Relaxed point defects in Ca3SbBO3 (P63/mmc)

Each is one defect in a periodic cell, named by the atoms that it adds and removes. Nearby atoms may have rearranged, and its site needn't be the most stable one. Unless it was free, the lattice is the bulk crystal's, which may come from another functional.

One interstitial O atom (B8Ca24O25Sb8), loosely relaxed in r2SCAN:
65
Lattice="10.2646 0 0 5.1323 8.8894 0 0 0 12.7817" pbc="T T T"
Sb 7.633 4.44 0.047
Sb 10.207 8.869 0.001
Sb 15.346 8.863 0.056
O 11.483 3.7 0.789
Ca 10.26 5.738 1.444
Ca 7.634 1.472 1.491
Ca 2.386 1.611 1.457
Ca 5.193 5.973 1.579
O 3.808 2.432 3.134
O 11.622 6.659 3.136
Ca 10.203 8.829 3.147
O 6.181 2.166 3.216
B 5.072 2.979 3.204
Ca 12.734 4.441 3.166
O 8.861 6.702 3.205
B 7.695 7.436 3.234
B 12.8 7.371 3.207
O 12.781 8.744 3.221
O 7.731 8.811 3.194
Ca 10.213 0.004 3.275
O 11.336 2.208 3.337
O 8.963 2.286 3.25
B 10.175 2.938 3.31
O 5.221 4.345 3.272
O 10.201 4.311 3.346
Ca 7.684 4.454 3.273
O 13.998 6.697 3.271
O 6.485 6.785 3.309
Ca 2.559 1.493 4.958
Ca 7.603 1.454 4.971
Ca 5.109 5.92 5.018
Ca 10.242 5.942 4.982
Sb 10.244 0.032 6.44
Sb 7.699 4.44 6.449
Sb 12.817 4.453 6.388
Sb 10.221 8.882 6.388
Ca 5.148 2.977 7.845
Ca 12.838 7.443 7.843
Ca 10.269 2.98 7.914
Ca 7.655 7.402 7.866
Ca 10.27 0.047 9.644
O 2.536 0.116 9.616
O 7.737 0.148 9.576
B 2.576 1.492 9.622
B 7.737 1.521 9.608
O 3.788 2.138 9.569
O 6.545 2.204 9.575
Ca 7.724 4.456 9.642
Ca 12.845 4.473 9.567
O 5.111 4.557 9.636
B 5.114 5.934 9.636
B 10.264 5.958 9.622
O 3.918 6.617 9.636
O 6.302 6.622 9.636
O 9.05 6.608 9.616
O 11.428 6.688 9.567
Ca 10.222 8.88 9.567
O 1.411 2.219 9.683
O 8.923 2.211 9.685
O 10.314 4.585 9.683
Ca 5.186 2.89 11.319
Ca 12.784 7.519 11.32
Ca 7.673 7.413 11.382
Ca 10.338 3.023 11.517
Sb 2.846 4.627 12.699

One interstitial O atom (B8Ca24O25Sb8, charge -1, atomic moments summing to 0.5 μB), loosely relaxed in r2SCAN:
65
Lattice="10.2646 0 0 5.1323 8.8894 0 0 0 12.7817" pbc="T T T"
Sb 7.641 4.445 0.041
Sb 10.228 8.881 0.003
Sb 15.354 8.864 0.05
O 11.283 3.579 0.924
Ca 2.336 1.677 1.438
Ca 10.296 5.664 1.421
Ca 7.639 1.475 1.469
Ca 5.166 5.953 1.52
O 3.798 2.427 3.149
Ca 12.698 4.422 3.123
O 11.613 6.659 3.146
Ca 10.18 8.816 3.11
O 6.169 2.15 3.204
O 8.948 2.287 3.229
B 5.063 2.97 3.198
O 8.853 6.701 3.216
B 7.684 7.43 3.23
B 12.794 7.366 3.2
O 12.78 8.741 3.209
O 7.716 8.805 3.204
B 10.162 2.934 3.326
O 5.226 4.335 3.256
Ca 7.686 4.477 3.256
O 13.992 6.695 3.255
O 6.475 6.774 3.281
Ca 15.361 8.88 3.253
O 11.316 2.195 3.393
O 10.18 4.306 3.404
Ca 7.599 1.452 4.949
Ca 2.558 1.491 4.961
Ca 5.095 5.909 4.987
Ca 10.243 5.946 4.986
Sb 10.246 0.023 6.439
Sb 7.695 4.446 6.449
Sb 12.82 4.455 6.407
Sb 10.233 8.888 6.389
Ca 5.156 2.985 7.85
Ca 12.849 7.449 7.848
Ca 10.275 2.985 7.926
Ca 7.665 7.41 7.886
Ca 5.129 0.015 9.599
O 2.557 0.125 9.622
O 7.733 0.147 9.595
B 2.584 1.502 9.623
B 7.735 1.522 9.621
O 3.79 2.161 9.575
O 6.541 2.203 9.594
Ca 2.596 4.483 9.579
O 5.143 4.572 9.566
B 5.138 5.948 9.601
B 10.276 5.961 9.623
O 3.947 6.636 9.565
O 9.068 6.623 9.621
O 11.448 6.68 9.574
Ca 10.269 0.07 9.656
O 1.41 2.212 9.671
O 8.922 2.21 9.674
Ca 7.746 4.443 9.654
O 10.308 4.589 9.672
O 6.326 6.636 9.653
Ca 5.168 2.96 11.336
Ca 12.835 7.471 11.337
Ca 7.688 7.422 11.399
Ca 10.391 3.051 11.592
Sb 2.874 4.643 12.67
